Relaxed structures from a DFT study of the aqueous cleavage of the Ge-Ge bond of GeH(GeH3)F-GeH3 (a cluster model of germanium) by HF; 3 further explicit waters

They can include metastable forms and fragments. Learned potentials proposed many of the starting structures.

The reactants' complex (2 F, 3 Ge, 14 H and 3 O atoms, singlet), relaxed in B3LYP-D4 in a continuum of water:
22
pbc="F F F"
F -1.05 0.051 2.203
Ge -2.087 0.595 0.774
Ge -0.587 1.988 -0.566
Ge -2.904 -1.496 -0.187
F 3.089 0.484 1.45
O 1.082 -1.463 -1.095
O 1.31 -1.114 1.559
O 2.953 0.559 -1.323
H -3.174 1.396 1.524
H -1.298 3.309 -0.913
H -0.219 1.251 -1.865
H 0.685 2.281 0.248
H -3.47 -2.395 0.927
H -1.757 -2.224 -0.908
H -4.016 -1.162 -1.199
H 2.305 -0.199 1.534
H 0.209 -1.145 -1.375
H 1.706 -0.725 -1.303
H 0.476 -0.692 1.861
H 1.156 -1.327 0.595
H 3.082 0.648 -0.355
H 2.511 1.381 -1.586

The products' complex (2 F, 3 Ge, 14 H and 3 O atoms, singlet), relaxed in B3LYP-D4 in a continuum of water:
22
pbc="F F F"
F -1.113 1.487 2.759
Ge -0.329 1.143 1.122
Ge -0.604 -1.277 1.031
Ge 3.471 -0.661 1.128
F -1.648 2.029 0.246
O -3.376 0.565 -1.339
O -1.154 -0.413 -2.619
O 0.516 1.061 -1.096
H 0.871 2.077 1.27
H -0.451 -1.817 2.462
H -2.02 -1.551 0.5
H 0.458 -1.875 0.101
H 3.257 0.065 -0.213
H 3.475 -2.18 0.892
H 4.82 -0.226 1.728
H -2.015 -0.113 -2.234
H 2.334 -0.294 2.097
H -2.863 1.105 -0.704
H -1.182 -0.142 -3.549
H -3.791 -0.124 -0.798
H 1.39 0.638 -1.082
H -0.045 0.501 -1.7

An intermediate (2 F, 3 Ge, 14 H and 3 O atoms, singlet), relaxed in B3LYP-D4 in a continuum of water:
22
pbc="F F F"
F -0.273 -2.257 0.703
Ge -0.673 -0.392 0.585
Ge -0.602 -0.228 -1.848
Ge -2.835 -0.314 1.705
F 3.077 -0.075 -0.23
O 1.737 2.392 -0.299
O 2.231 -2.36 -0.196
O -0.846 2.113 0.556
H 0.549 0.049 1.403
H 0.827 0.03 -2.358
H -1.112 -1.557 -2.443
H -1.519 0.917 -2.318
H -3.816 0.513 0.853
H -3.391 -1.741 1.875
H -2.698 0.345 3.091
H 2.706 -1.016 -0.199
H 1.802 2.676 -1.224
H 2.136 1.498 -0.286
H 1.314 -2.417 0.172
H 2.782 -2.918 0.377
H 0.061 2.314 0.212
H -1.455 2.428 -0.13

An intermediate (2 F, 3 Ge, 14 H and 3 O atoms, singlet), relaxed in B3LYP-D4 in a continuum of water:
22
pbc="F F F"
F -3.397 -0.091 -1.984
Ge -2.074 0.112 -0.633
Ge -0.535 -1.592 -1.451
Ge -1.576 2.466 -1.014
F -0.569 0.34 1.083
O 1.739 1.306 0.519
O 2.825 -0.824 1.199
O 0.652 -1.708 2.05
H -3.015 -0.256 0.527
H -0.92 -2.017 -2.885
H -0.561 -2.847 -0.553
H 0.906 -1.045 -1.475
H -0.147 2.612 -1.575
H -2.561 3.078 -2.033
H -1.663 3.271 0.299
H 1.776 1.487 -0.434
H 0.796 1.007 0.701
H 1.958 -1.292 1.596
H 3.455 -0.679 1.927
H 2.463 0.123 0.871
H 0.084 -0.956 1.702
H 0.363 -2.496 1.563

An intermediate (2 F, 3 Ge, 14 H and 3 O atoms, singlet), relaxed in B3LYP-D4 in a continuum of water:
22
pbc="F F F"
F 1.219 -2.248 1.563
Ge -0.423 -1.833 2.186
Ge -1.93 -1.391 0.311
Ge 0.479 0.092 -2.823
F 0 -0.246 2.959
O 2.324 -0.234 -0.064
O 1.202 1.512 1.307
O -0.402 2.705 -0.296
H -0.59 -2.768 3.391
H -1.576 0.005 -0.203
H -3.351 -1.464 0.883
H -1.667 -2.489 -0.723
H 0.872 0.521 -4.315
H -0.515 1.345 -2.616
H -0.698 -0.893 -3.268
H 0.696 0.996 1.979
H 1.834 -0.22 -0.943
H 2.045 -1.064 0.372
H 1.71 0.782 0.71
H 0.524 1.987 0.695
H -1.319 2.727 0.021
H -0.434 2.181 -1.127
